Relaxed point defects in Ag3Mg2BiO6 (R-3c)

Each is one defect in a periodic cell, named by the atoms that it adds and removes. Nearby atoms may have rearranged, and its site needn't be the most stable one. Unless it was free, the lattice is the bulk crystal's, which may come from another functional.

One Ag vacancy (Ag17Bi6Mg12O36, charge -1), loosely relaxed in r2SCAN:
71
Lattice="-8.202 -4.7354 0 -8.202 4.7354 0 -2.734 -1.5785 -12.549" pbc="T T T"
Mg -13.661 -4.734 -12.543
Mg -16.402 -3.151 -12.54
Bi -8.196 -1.575 -12.543
O -10.021 -4.743 -11.517
O -12.747 -3.169 -11.486
O -7.274 -3.177 -11.491
O -15.505 -1.574 -11.489
O -10.05 -1.574 -11.502
O -4.581 -1.554 -11.48
O -12.745 0.011 -11.488
O -7.271 0.019 -11.479
O -9.987 1.567 -11.48
Ag -10.03 -4.745 -9.437
Ag -12.757 -3.16 -9.41
Ag -7.289 -3.162 -9.409
Ag -15.482 -1.575 -9.411
Ag -10.027 -1.572 -9.423
Ag -4.559 -1.565 -9.407
Ag -12.756 -0.002 -9.412
Ag -7.292 0.012 -9.393
Ag -10.018 1.57 -9.41
O -10.019 -4.742 -7.355
O -12.778 -3.161 -7.334
O -7.317 -3.164 -7.326
O -15.457 -1.562 -7.343
O -10.017 -1.562 -7.344
O -4.542 -1.556 -7.325
O -12.747 -0.017 -7.335
O -7.295 0.012 -7.314
O -10.057 1.553 -7.342
Bi -10.933 -3.159 -6.278
Bi -5.467 -3.156 -6.275
Mg -13.672 -1.582 -6.278
Mg -8.204 -1.566 -6.277
Mg -10.93 0 -6.279
Mg -5.476 0.009 -6.27
Mg -16.412 -0.026 -6.247
Bi -8.223 1.615 -6.226
Mg -10.908 3.152 -6.249
O -9.092 -3.148 -5.226
O -11.855 -1.562 -5.221
O -6.39 -1.561 -5.216
O -14.582 -0.015 -5.214
O -9.129 -0.032 -5.214
O -3.655 -0.014 -5.22
O -11.829 1.576 -5.216
O -6.343 1.583 -5.214
O -9.122 3.173 -5.226
Ag -9.115 -3.139 -3.145
Ag -11.85 -1.577 -3.136
Ag -6.383 -1.577 -3.134
Ag -14.565 -0.001 -3.137
Ag -9.118 -0.02 -3.139
Ag -3.653 0.007 -3.139
Ag -11.852 1.575 -3.14
Ag -6.358 1.579 -3.14
O -9.128 -3.126 -1.068
O -6.388 -1.591 -1.052
O -14.539 0 -1.065
O -9.09 -0.004 -1.06
O -3.627 0.01 -1.057
O -11.855 1.595 -1.063
O -6.373 1.596 -1.06
O -11.859 -1.596 -1.049
O -9.123 3.145 -1.049
Bi -8.217 4.702 -0.054
Mg -8.203 -1.589 -0.005
Bi -10.929 0.004 -0.004
Mg -13.673 1.572 -0.005
Mg -8.206 1.609 -0.038
Mg -10.906 3.166 -0.03

One Bi vacancy (Ag18Bi5Mg12O36, charge -5), loosely relaxed in r2SCAN:
71
Lattice="-8.202 -4.7354 0 -8.202 4.7354 0 -2.734 -1.5785 -12.549" pbc="T T T"
Mg -10.935 -3.303 -12.545
Bi -8.2 -1.581 -12.531
Mg -8.326 1.645 -12.542
O -12.759 -3.155 -11.459
O -7.26 -3.188 -11.53
O -15.488 -1.585 -11.459
O -10.061 -1.57 -11.529
O -12.75 -0.006 -11.459
O -7.268 0.033 -11.529
O -9.88 -4.494 -11.377
O -4.802 -1.572 -11.391
O -9.911 1.374 -11.383
Ag -7.313 -3.172 -9.46
Ag -10.014 -1.534 -9.459
Ag -7.265 -0.02 -9.459
Ag -10.001 -4.693 -9.429
Ag -12.761 -3.174 -9.412
Ag -15.494 -1.56 -9.413
Ag -4.616 -1.581 -9.435
Ag -12.741 -0.001 -9.411
Ag -10.001 1.524 -9.428
O -10.01 -4.778 -7.331
O -12.8 -3.157 -7.322
O -7.321 -3.164 -7.342
O -4.533 -1.557 -7.329
O -15.469 -1.542 -7.322
O -10.009 -1.541 -7.343
O -12.739 -0.037 -7.314
O -7.276 -0.03 -7.344
O -10.081 1.577 -7.323
Mg -8.204 -4.736 -6.272
Bi -10.927 -3.159 -6.275
Bi -5.469 -3.158 -6.273
Mg -13.671 -1.579 -6.26
Mg -8.204 -1.58 -6.288
Mg -10.935 -0.001 -6.261
Mg -5.469 -0.002 -6.288
Bi -8.213 1.579 -6.276
Mg -10.936 3.155 -6.278
O -9.06 -3.158 -5.227
O -11.863 -1.552 -5.205
O -6.401 -1.543 -5.233
O -14.607 -0.024 -5.219
O -9.13 -0.041 -5.207
O -3.67 -0.038 -5.227
O -11.819 1.583 -5.207
O -6.34 1.576 -5.227
O -9.13 3.198 -5.219
Ag -9.138 -3.103 -3.123
Ag -11.871 -1.56 -3.09
Ag -6.395 -1.579 -3.137
Ag -14.521 0 -3.114
Ag -9.122 -0.048 -3.091
Ag -3.641 -0.02 -3.136
Ag -11.824 1.591 -3.089
Ag -6.375 1.593 -3.137
Ag -9.137 3.112 -3.122
O -9.226 -2.95 -1.169
O -14.331 -0.01 -1.159
O -9.255 2.91 -1.177
O -6.382 -1.575 -1.088
O -3.645 0.004 -1.09
O -6.375 1.574 -1.091
O -11.864 -1.612 -1.021
O -9.073 -0.01 -1.021
O -11.872 1.606 -1.02
Mg -10.805 -3.226 -0.008
Bi -10.933 0.002 -0.016
Mg -13.795 1.501 0
Mg -8.2 1.723 -0.008
Mg -10.803 3.23 -0.002

One Bi vacancy (Ag18Bi5Mg12O36, charge -3, atomic moments summing to 1.8 μB), loosely relaxed in r2SCAN:
71
Lattice="-8.202 -4.7354 0 -8.202 4.7354 0 -2.734 -1.5785 -12.549" pbc="T T T"
Mg -10.932 -3.273 -12.539
Bi -8.199 -1.582 -12.546
Mg -5.365 -0.058 -12.543
Mg -13.563 1.637 -12.548
O -12.756 -3.159 -11.46
O -7.273 -3.183 -11.518
O -15.494 -1.584 -11.464
O -10.051 -1.567 -11.511
O -12.744 -0.001 -11.465
O -7.278 0.029 -11.516
O -9.893 -4.518 -11.395
O -4.797 -1.575 -11.398
O -9.91 1.379 -11.408
Ag -10.008 -4.706 -9.43
Ag -12.756 -3.166 -9.409
Ag -7.298 -3.167 -9.449
Ag -15.495 -1.572 -9.414
Ag -10.028 -1.566 -9.443
Ag -4.592 -1.587 -9.433
Ag -12.753 -0.001 -9.413
Ag -7.284 0 -9.449
Ag -10.017 1.564 -9.436
O -10.019 -4.76 -7.33
O -12.782 -3.158 -7.317
O -7.314 -3.163 -7.334
O -15.481 -1.558 -7.321
O -10.017 -1.559 -7.33
O -4.539 -1.565 -7.332
O -12.747 -0.025 -7.317
O -7.285 -0.015 -7.34
O -10.056 1.577 -7.331
Mg -8.205 -4.736 -6.27
Bi -10.931 -3.161 -6.271
Bi -5.468 -3.157 -6.275
Mg -13.671 -1.579 -6.264
Mg -8.203 -1.58 -6.282
Mg -10.937 -0.001 -6.267
Mg -5.469 -0.003 -6.285
Bi -8.211 1.579 -6.278
Mg -10.937 3.155 -6.28
O -9.085 -3.158 -5.219
O -11.855 -1.566 -5.21
O -6.394 -1.555 -5.231
O -14.602 -0.015 -5.22
O -9.124 -0.022 -5.218
O -3.66 -0.024 -5.228
O -11.827 1.582 -5.215
O -6.359 1.577 -5.233
O -9.123 3.179 -5.22
Ag -9.121 -3.145 -3.114
Ag -11.852 -1.581 -3.101
Ag -6.385 -1.578 -3.136
Ag -14.547 0.006 -3.12
Ag -9.108 -0.014 -3.105
Ag -3.642 -0.01 -3.135
Ag -11.838 1.587 -3.101
Ag -6.382 1.586 -3.141
Ag -9.13 3.124 -3.121
O -14.331 -0.006 -1.154
O -9.239 2.936 -1.156
O -9.221 -2.96 -1.142
O -6.388 -1.579 -1.084
O -3.639 0.003 -1.084
O -6.377 1.579 -1.09
O -11.854 -1.608 -1.035
O -9.082 -0.015 -1.036
O -11.861 1.601 -1.032
Mg -13.766 -1.521 -0.007
Bi -10.934 0.002 -0.002
Mg -13.77 1.516 -0.004
Mg -8.2 1.693 -0.012

One Bi vacancy (Ag18Bi5Mg12O36, charge -1), loosely relaxed in r2SCAN:
71
Lattice="-8.202 -4.7354 0 -8.202 4.7354 0 -2.734 -1.5785 -12.549" pbc="T T T"
Mg -10.939 -3.267 -12.543
Mg -5.368 -3.099 -12.548
Bi -8.199 -1.583 -12.544
O -12.761 -3.152 -11.459
O -7.274 -3.179 -11.507
O -15.5 -1.58 -11.464
O -10.054 -1.565 -11.503
O -12.745 0.008 -11.466
O -7.277 0.03 -11.506
O -9.898 -4.51 -11.394
O -4.803 -1.567 -11.395
O -9.934 1.42 -11.42
Ag -7.283 -0.005 -9.45
Ag -9.956 1.467 -9.452
Ag -10.003 -4.691 -9.438
Ag -12.759 -3.158 -9.41
Ag -7.286 -3.175 -9.442
Ag -15.499 -1.58 -9.416
Ag -10.028 -1.583 -9.444
Ag -4.629 -1.579 -9.439
Ag -12.742 -0.007 -9.418
O -7.285 -0.012 -7.352
O -10.045 1.572 -7.352
O -10.016 -4.753 -7.342
O -12.78 -3.153 -7.325
O -7.315 -3.163 -7.336
O -15.485 -1.556 -7.33
O -10.018 -1.559 -7.341
O -4.545 -1.564 -7.346
O -12.748 -0.019 -7.331
Mg -8.204 -4.734 -6.26
Bi -10.933 -3.159 -6.271
Bi -5.469 -3.158 -6.275
Mg -13.671 -1.577 -6.267
Mg -8.203 -1.58 -6.28
Mg -10.936 0 -6.269
Mg -5.467 -0.003 -6.283
Bi -8.206 1.58 -6.277
Mg -10.935 3.154 -6.289
O -9.093 -3.152 -5.197
O -11.854 -1.567 -5.197
O -6.391 -1.561 -5.219
O -14.594 -0.017 -5.203
O -9.121 -0.021 -5.209
O -3.654 -0.024 -5.22
O -11.824 1.583 -5.214
O -6.359 1.573 -5.226
O -9.122 3.173 -5.207
Ag -9.18 -3.046 -3.097
Ag -11.854 -1.575 -3.099
Ag -6.395 -1.575 -3.132
Ag -14.509 -0.003 -3.109
Ag -9.107 0.003 -3.107
Ag -3.638 0 -3.134
Ag -11.851 1.595 -3.107
Ag -6.378 1.576 -3.14
Ag -9.133 3.109 -3.112
O -14.33 -0.015 -1.154
O -9.236 2.929 -1.157
O -9.201 -3.003 -1.129
O -6.389 -1.588 -1.083
O -3.635 -0.002 -1.087
O -6.375 1.57 -1.093
O -11.857 -1.614 -1.043
O -9.083 -0.016 -1.048
O -11.86 1.6 -1.043
Mg -10.841 -3.208 0.001
Bi -10.937 0.004 -0.007
Mg -13.766 1.518 -0.002
Mg -8.196 1.685 -0.005
Mg -5.561 3.204 -0.001

One Bi vacancy (Ag18Bi5Mg12O36, charge -4, atomic moments summing to 0.9 μB), loosely relaxed in r2SCAN:
71
Lattice="-8.202 -4.7354 0 -8.202 4.7354 0 -2.734 -1.5785 -12.549" pbc="T T T"
Mg -10.933 -3.284 -12.536
Mg -5.348 -3.087 -12.54
Bi -8.198 -1.581 -12.536
Mg -5.355 -0.068 -12.536
O -12.756 -3.154 -11.459
O -7.273 -3.188 -11.522
O -15.493 -1.584 -11.464
O -10.056 -1.564 -11.516
O -12.747 -0.006 -11.464
O -7.283 0.036 -11.521
O -9.887 -4.507 -11.387
O -4.797 -1.574 -11.387
O -9.914 1.381 -11.406
Ag -7.302 -3.17 -9.452
Ag -7.277 -0.012 -9.453
Ag -10.006 -4.709 -9.429
Ag -12.76 -3.173 -9.409
Ag -15.492 -1.566 -9.414
Ag -10.022 -1.55 -9.447
Ag -4.614 -1.585 -9.427
Ag -12.745 -0.002 -9.412
Ag -10.019 1.56 -9.437
O -10.013 -4.771 -7.332
O -12.792 -3.158 -7.318
O -7.317 -3.163 -7.337
O -4.535 -1.56 -7.327
O -15.474 -1.548 -7.322
O -10.011 -1.548 -7.337
O -12.742 -0.031 -7.317
O -7.28 -0.024 -7.342
O -10.07 1.578 -7.332
Mg -8.204 -4.734 -6.271
Bi -10.925 -3.159 -6.271
Bi -5.468 -3.158 -6.274
Mg -13.67 -1.578 -6.263
Mg -8.204 -1.58 -6.284
Mg -10.935 0 -6.265
Mg -5.469 -0.003 -6.285
Bi -8.214 1.578 -6.276
Mg -10.935 3.154 -6.278
O -9.069 -3.158 -5.218
O -11.859 -1.557 -5.207
O -6.398 -1.55 -5.232
O -14.604 -0.02 -5.221
O -9.128 -0.033 -5.213
O -3.665 -0.033 -5.227
O -11.822 1.582 -5.211
O -6.348 1.577 -5.231
O -9.126 3.19 -5.218
Ag -9.118 -3.139 -3.114
Ag -11.861 -1.569 -3.097
Ag -6.391 -1.578 -3.137
Ag -14.523 0.003 -3.122
Ag -9.114 -0.03 -3.103
Ag -3.645 -0.015 -3.136
Ag -11.835 1.588 -3.097
Ag -6.377 1.592 -3.141
Ag -9.133 3.127 -3.123
O -14.336 -0.008 -1.162
O -9.249 2.923 -1.166
O -9.221 -2.961 -1.145
O -6.387 -1.575 -1.085
O -3.641 0.004 -1.085
O -6.378 1.574 -1.091
O -11.851 -1.618 -1.028
O -9.078 -0.017 -1.034
O -11.861 1.607 -1.027
Mg -13.778 -1.514 -0.013
Bi -10.935 0 -0.015
Mg -13.784 1.507 -0.011
Mg -8.203 1.704 -0.017

One Bi vacancy (Ag18Bi5Mg12O36, charge -2, atomic moments summing to 2.6 μB), loosely relaxed in r2SCAN:
71
Lattice="-8.202 -4.7354 0 -8.202 4.7354 0 -2.734 -1.5785 -12.549" pbc="T T T"
Mg -5.404 -3.12 -12.544
Bi -13.668 -1.585 -12.547
Mg -10.932 0.109 -12.532
Mg -8.282 1.621 -12.525
O -12.747 -3.169 -11.47
O -7.284 -3.179 -11.507
O -15.494 -1.579 -11.462
O -10.047 -1.588 -11.505
O -12.752 0 -11.466
O -7.253 0.013 -11.512
O -9.901 -4.53 -11.42
O -4.785 -1.591 -11.422
O -9.91 1.395 -11.4
Ag -10.01 -4.726 -9.439
Ag -12.755 -3.161 -9.413
Ag -7.293 -3.164 -9.438
Ag -15.49 -1.575 -9.406
Ag -10.026 -1.572 -9.438
Ag -4.583 -1.598 -9.44
Ag -12.753 -0.006 -9.408
Ag -7.282 0.002 -9.443
Ag -9.999 1.548 -9.425
O -10.015 -4.759 -7.342
O -12.781 -3.158 -7.324
O -7.312 -3.166 -7.334
O -15.481 -1.558 -7.316
O -10.016 -1.56 -7.336
O -4.543 -1.569 -7.344
O -12.749 -0.024 -7.317
O -7.285 -0.015 -7.341
O -10.052 1.576 -7.33
Mg -8.204 -4.737 -6.267
Bi -10.93 -3.159 -6.278
Mg -13.671 -1.579 -6.262
Mg -8.204 -1.581 -6.284
Mg -10.936 -0.002 -6.266
Mg -5.469 -0.003 -6.288
Bi -13.671 1.576 -6.274
Bi -8.209 1.577 -6.275
Mg -10.936 3.154 -6.285
O -9.088 -3.159 -5.221
O -11.854 -1.568 -5.21
O -6.391 -1.558 -5.232
O -14.598 -0.013 -5.205
O -9.123 -0.022 -5.214
O -3.658 -0.025 -5.233
O -11.827 1.584 -5.216
O -6.358 1.576 -5.226
O -9.124 3.176 -5.208
Ag -9.133 -3.124 -3.126
Ag -11.851 -1.582 -3.109
Ag -6.385 -1.574 -3.142
Ag -14.56 0.009 -3.109
Ag -9.107 -0.006 -3.11
Ag -3.647 -0.007 -3.143
Ag -11.845 1.584 -3.112
Ag -6.379 1.583 -3.137
Ag -9.136 3.142 -3.111
O -9.21 -2.965 -1.151
O -6.385 -1.579 -1.086
O -14.344 -0.005 -1.129
O -3.642 -0.003 -1.085
O -6.383 1.591 -1.08
O -9.245 2.962 -1.128
O -11.873 -1.592 -1.043
O -9.085 0.017 -1.041
O -11.86 1.595 -1.043
Mg -10.837 -3.211 -0.018
Mg -8.202 -1.672 -0.019
Bi -5.471 0.004 -0.001
Mg -13.738 1.536 -0.002

One interstitial O atom (Ag18Bi6Mg12O37, charge -1, atomic moments summing to 1 μB), loosely relaxed in r2SCAN:
73
Lattice="-8.202 -4.7354 0 -8.202 4.7354 0 -2.734 -1.5785 -12.549" pbc="T T T"
Bi -13.669 -1.572 -12.538
Bi -2.747 -1.55 -12.183
O -4.827 -1.597 -11.554
O -9.862 -4.515 -11.538
O -12.749 -3.167 -11.496
O -7.281 -3.159 -11.533
O -15.507 -1.566 -11.496
O -10.05 -1.555 -11.537
O -12.75 0.026 -11.508
O -7.284 0.038 -11.541
O -9.933 1.422 -11.524
O -2.842 -1.401 -9.918
Ag -4.89 -1.658 -9.474
Ag -9.759 -4.517 -9.448
Ag -12.756 -3.147 -9.423
Ag -7.304 -3.137 -9.436
Ag -15.481 -1.574 -9.408
Ag -10.025 -1.556 -9.442
Ag -12.767 -0.01 -9.427
Ag -7.312 0.026 -9.448
Ag -9.932 1.371 -9.416
O -4.602 -1.606 -7.373
O -9.958 -4.73 -7.332
O -12.76 -3.17 -7.345
O -7.323 -3.187 -7.331
O -15.48 -1.565 -7.315
O -10.008 -1.574 -7.337
O -12.755 -0.038 -7.337
O -7.285 -0.02 -7.348
O -10.021 1.536 -7.31
Mg -10.93 3.14 -6.355
Bi -10.915 -3.171 -6.279
Mg -13.662 -1.594 -6.281
Mg -8.201 -1.591 -6.278
Mg -10.93 -0.017 -6.279
Mg -5.467 -0.019 -6.325
Bi -13.678 1.556 -6.273
Bi -8.201 1.567 -6.262
Mg -16.399 -0.013 -6.226
O -3.654 -0.057 -5.28
O -9.095 -3.156 -5.163
O -11.853 -1.578 -5.225
O -6.395 -1.567 -5.241
O -14.581 -0.026 -5.17
O -9.112 -0.046 -5.211
O -11.819 1.578 -5.247
O -6.336 1.561 -5.246
O -9.122 3.153 -5.177
Ag -6.386 -1.556 -3.181
Ag -3.663 -0.023 -3.208
Ag -11.833 1.575 -3.17
Ag -6.361 1.574 -3.18
Ag -11.844 -1.571 -3.15
Ag -14.638 0.006 -3.051
Ag -9.118 -0.014 -3.141
Ag -9.086 3.21 -3.062
Ag -9.087 -3.201 -3.044
O -3.665 0.012 -1.151
O -11.862 -1.572 -1.078
O -6.382 -1.555 -1.132
O -9.103 0.011 -1.074
O -11.851 1.589 -1.094
O -6.379 1.59 -1.13
O -9.094 -3.175 -0.952
O -14.633 0.016 -0.969
O -9.096 3.217 -0.978
Mg -10.95 -3.155 -0.06
Mg -5.466 -3.143 -0.078
Mg -13.693 -1.563 -0.052
Mg -2.741 -1.568 -0.088
Mg -8.196 1.61 -0.059
Mg -8.188 -1.563 -0.042
Bi -5.471 0.015 -0.029

One interstitial Ag atom (Ag19Bi6Mg12O36, charge +1), loosely relaxed in r2SCAN:
73
Lattice="-8.202 -4.7354 0 -8.202 4.7354 0 -2.734 -1.5785 -12.549" pbc="T T T"
Mg -10.935 -3.157 -12.546
Mg -8.202 1.579 -12.545
O -9.999 -4.723 -11.49
O -12.751 -3.18 -11.48
O -7.342 -3.174 -11.492
O -15.502 -1.567 -11.495
O -10.049 -1.569 -11.487
O -4.547 -1.524 -11.497
O -12.709 -0.037 -11.495
O -7.276 0.004 -11.496
O -10.027 1.566 -11.493
Ag -5.477 -3.15 -10.14
Ag -9.981 -4.819 -9.423
Ag -12.813 -3.152 -9.412
Ag -15.476 -1.552 -9.42
Ag -10.016 -1.512 -9.417
Ag -7.29 -0.014 -9.42
Ag -10.053 1.581 -9.419
Ag -7.87 -3.142 -9.311
Ag -4.288 -1.089 -9.322
Ag -12.482 -0.481 -9.327
O -10.011 -4.756 -7.355
O -15.477 -1.553 -7.35
O -10.054 1.572 -7.35
O -12.786 -3.159 -7.345
O -7.347 -3.157 -7.29
O -10.011 -1.554 -7.348
O -4.537 -1.533 -7.298
O -12.733 -0.046 -7.304
O -7.276 -0.025 -7.349
Bi -10.934 -3.156 -6.287
Bi -5.47 -3.159 -6.292
Mg -13.674 -1.577 -6.251
Mg -16.401 -0.004 -6.25
Mg -10.933 0.003 -6.251
Bi -8.201 1.579 -6.307
Mg -10.933 3.153 -6.261
Mg -8.199 -1.573 -6.246
Mg -5.473 0 -6.25
O -9.105 -3.155 -5.218
O -11.849 -1.574 -5.214
O -6.385 -1.566 -5.214
O -14.587 -0.015 -5.219
O -9.118 -0.009 -5.229
O -3.647 -0.01 -5.229
O -11.826 1.582 -5.234
O -6.365 1.583 -5.233
O -9.121 3.168 -5.238
Ag -9.105 -0.004 -3.151
Ag -3.653 0.026 -3.164
Ag -11.863 1.56 -3.169
Ag -6.389 1.588 -3.155
Ag -9.091 3.153 -3.169
Ag -9.119 -3.15 -3.144
Ag -11.85 -1.589 -3.14
Ag -6.388 -1.586 -3.142
Ag -14.57 0.001 -3.146
O -9.116 -3.136 -1.065
O -11.868 -1.605 -1.058
O -6.4 -1.591 -1.063
O -14.548 -0.004 -1.064
O -9.093 -0.009 -1.067
O -3.636 0.022 -1.083
O -11.867 1.576 -1.086
O -6.394 1.607 -1.07
O -9.106 3.14 -1.085
Mg -2.737 -1.576 -0.277
Mg -10.937 -3.151 -0.017
Bi -16.386 0.008 -0.022
Bi -10.935 -0.02 -0.019
Bi -5.486 0.012 -0.021
Mg -13.672 1.575 -0.022
Mg -8.197 1.578 -0.023

One interstitial Mg atom (Ag18Bi6Mg13O36, charge +2), relaxed in r2SCAN:
73
Lattice="-8.202 -4.7354 0 -8.202 4.7354 0 -2.734 -1.5785 -12.549" pbc="T T T"
Mg -10.942 -3.155 -12.517
Bi -13.642 -1.599 -12.523
Bi -8.204 -1.549 -12.521
Mg -10.936 -0.002 -12.527
Mg -5.468 -0.004 -12.515
Mg -13.666 1.579 -12.523
Mg -8.201 1.567 -12.52
Bi -10.961 3.141 -12.521
O -12.742 -3.183 -11.456
O -10.028 -1.598 -11.462
O -4.586 -1.582 -11.465
O -12.771 0.01 -11.472
O -7.272 0.019 -11.462
O -10.005 1.587 -11.463
O -10.087 -4.714 -11.396
O -7.241 -3.117 -11.4
O -15.473 -1.662 -11.392
Mg -16.399 -0.015 -11.047
Ag -12.741 -3.154 -9.372
Ag -10.03 -1.577 -9.374
Ag -4.55 -1.593 -9.388
Ag -12.758 0.001 -9.389
Ag -7.296 0.005 -9.38
Ag -10.013 1.582 -9.377
Ag -10.279 -4.731 -9.29
Ag -7.176 -2.925 -9.299
Ag -15.352 -1.808 -9.29
O -10.018 -4.745 -7.266
O -12.765 -3.156 -7.301
O -7.314 -3.148 -7.277
O -15.474 -1.568 -7.27
O -10.016 -1.569 -7.303
O -4.541 -1.559 -7.321
O -12.749 -0.012 -7.322
O -7.284 -0.001 -7.314
O -10.025 1.582 -7.309
Mg -8.203 -4.732 -6.25
Mg -13.659 -1.58 -6.253
Mg -8.206 -1.572 -6.254
Mg -2.725 -1.571 -6.254
Mg -10.929 -0.002 -6.281
Mg -5.46 0.008 -6.272
Bi -13.656 1.581 -6.253
Bi -10.935 -3.145 -6.209
Bi -8.202 1.574 -6.221
O -9.082 -3.146 -5.175
O -11.86 -1.544 -5.177
O -6.383 -1.541 -5.231
O -14.587 -0.024 -5.227
O -9.127 -0.026 -5.179
O -3.661 -0.018 -5.179
O -11.797 1.582 -5.238
O -6.349 1.576 -5.178
O -9.12 3.176 -5.169
Ag -6.509 -1.343 -3.209
Ag -14.693 -0.23 -3.204
Ag -11.59 1.57 -3.211
Ag -9.106 -3.157 -3.109
Ag -11.846 -1.575 -3.108
Ag -9.117 -0.013 -3.111
Ag -3.651 -0.007 -3.111
Ag -6.369 1.584 -3.112
Ag -9.124 3.173 -3.103
Mg -5.474 -3.147 -1.44
O -6.446 -1.525 -1.102
O -14.59 -0.07 -1.095
O -11.781 1.596 -1.103
O -9.095 -3.147 -1.027
O -11.869 -1.575 -1.025
O -9.084 -0.004 -1.031
O -3.645 -0.026 -1.027
O -6.392 1.603 -1.032
O -9.131 3.133 -1.028

One interstitial Mg atom (Ag18Bi6Mg13O36, charge +1, atomic moments summing to 0.8 μB), loosely relaxed in r2SCAN:
73
Lattice="-8.202 -4.7354 0 -8.202 4.7354 0 -2.734 -1.5785 -12.549" pbc="T T T"
Mg -10.948 -3.151 -12.515
Bi -13.64 -1.595 -12.52
Bi -8.205 -1.55 -12.518
Mg -10.935 -0.002 -12.527
Mg -5.468 -0.003 -12.515
Mg -13.659 1.582 -12.524
Mg -8.201 1.561 -12.519
Bi -10.962 3.141 -12.518
O -10.051 -1.595 -11.453
O -4.601 -1.581 -11.456
O -12.757 0.028 -11.462
O -7.263 0.033 -11.453
O -9.999 1.567 -11.455
O -10.088 -4.691 -11.38
O -12.739 -3.194 -11.448
O -7.219 -3.133 -11.388
O -15.499 -1.668 -11.383
Mg -16.402 -0.012 -11.063
Ag -12.748 -3.159 -9.375
Ag -10.047 -1.573 -9.376
Ag -4.554 -1.583 -9.391
Ag -12.748 0.014 -9.391
Ag -7.291 0.003 -9.383
Ag -10.008 1.568 -9.38
Ag -10.274 -4.714 -9.285
Ag -7.166 -2.942 -9.299
Ag -15.371 -1.811 -9.291
O -10.015 -4.747 -7.259
O -12.767 -3.156 -7.299
O -7.319 -3.148 -7.274
O -15.472 -1.568 -7.266
O -10.015 -1.569 -7.299
O -4.538 -1.557 -7.321
O -12.747 -0.014 -7.32
O -7.283 -0.003 -7.312
O -10.023 1.583 -7.307
Mg -13.659 -1.58 -6.255
Mg -8.205 -1.573 -6.254
Mg -2.726 -1.571 -6.255
Mg -10.929 -0.002 -6.282
Mg -5.46 0.008 -6.272
Bi -13.658 1.582 -6.252
Mg -8.202 -4.731 -6.246
Bi -10.936 -3.147 -6.208
Bi -8.199 1.574 -6.22
O -9.083 -3.145 -5.174
O -11.862 -1.543 -5.18
O -6.384 -1.537 -5.235
O -14.588 -0.027 -5.231
O -9.129 -0.027 -5.183
O -3.664 -0.019 -5.18
O -11.794 1.582 -5.243
O -6.348 1.574 -5.179
O -9.12 3.176 -5.172
Ag -6.522 -1.357 -3.209
Ag -14.674 -0.243 -3.204
Ag -11.589 1.589 -3.213
Ag -9.112 -3.143 -3.104
Ag -11.854 -1.587 -3.107
Ag -9.114 -0.011 -3.11
Ag -3.634 -0.008 -3.108
Ag -6.374 1.581 -3.11
Ag -9.12 3.17 -3.103
Mg -5.472 -3.151 -1.44
O -6.464 -1.546 -1.112
O -14.569 -0.08 -1.104
O -11.783 1.622 -1.116
O -9.107 -3.13 -1.032
O -11.875 -1.591 -1.034
O -9.069 -0.002 -1.04
O -3.622 -0.021 -1.035
O -6.4 1.615 -1.042
O -9.135 3.121 -1.037

One interstitial Bi atom (Ag18Bi7Mg12O36, charge +3), loosely relaxed in r2SCAN:
73
Lattice="-8.202 -4.7354 0 -8.202 4.7354 0 -2.734 -1.5785 -12.549" pbc="T T T"
Mg -10.932 -0.005 -12.537
Mg -5.467 -0.005 -12.503
O -9.939 -4.732 -11.479
O -12.741 -3.152 -11.459
O -7.32 -3.245 -11.497
O -10.017 -1.601 -11.469
O -4.562 -1.605 -11.465
O -15.546 -1.518 -11.502
O -12.776 0.001 -11.475
O -7.298 0.005 -11.474
O -10.004 1.589 -11.466
Bi -16.384 -0.025 -10.156
Ag -12.65 -3.012 -9.408
Ag -4.459 -1.726 -9.422
Ag -10.027 -1.575 -9.392
Ag -12.775 -0.008 -9.409
Ag -7.471 -0.015 -9.425
Ag -10.008 1.594 -9.398
Ag -10.691 -4.735 -9.258
Ag -6.942 -2.57 -9.289
Ag -15.132 -2.207 -9.258
O -12.749 -3.141 -7.361
O -4.54 -1.573 -7.383
O -12.76 -0.011 -7.362
O -7.304 0.012 -7.384
O -10.009 -4.732 -7.29
O -7.313 -3.161 -7.321
O -10.019 -1.573 -7.336
O -15.494 -1.548 -7.304
O -10.03 1.596 -7.349
Mg -13.667 -1.571 -6.26
Mg -8.205 -1.571 -6.265
Mg -2.73 -1.566 -6.255
Mg -10.934 0.005 -6.299
Mg -5.464 0.011 -6.319
Bi -13.662 1.579 -6.259
Mg -8.205 -4.726 -6.226
Bi -10.931 -3.138 -6.206
Bi -8.213 1.588 -6.234
O -6.376 -1.534 -5.268
O -11.809 1.585 -5.261
O -9.077 -3.136 -5.187
O -11.866 -1.539 -5.198
O -14.588 -0.018 -5.237
O -9.129 -0.021 -5.227
O -3.678 -0.01 -5.212
O -6.347 1.568 -5.242
O -9.131 3.183 -5.195
Ag -6.414 -1.506 -3.211
Ag -14.606 -0.066 -3.19
Ag -9.1 -0.007 -3.151
Ag -11.773 1.576 -3.209
Ag -6.377 1.584 -3.165
Ag -9.108 -3.141 -3.107
Ag -11.859 -1.574 -3.114
Ag -3.653 -0.007 -3.125
Ag -9.123 3.149 -3.129
O -6.429 -1.551 -1.122
O -14.59 -0.06 -1.111
O -9.055 -0.001 -1.059
O -11.788 1.591 -1.127
O -6.406 1.616 -1.07
O -9.108 -3.141 -1.004
O -11.866 -1.589 -1.008
O -3.629 -0.018 -1.014
O -9.135 3.104 -1.047
Mg -13.665 1.576 -0.548
Bi -10.886 -0.001 -0.05
Bi -5.495 0.032 -0.054
Mg -8.195 -1.564 -0.015
Mg -10.922 3.138 -0.025
Mg -5.484 3.146 -0.022
Bi -8.221 4.689 -0.041
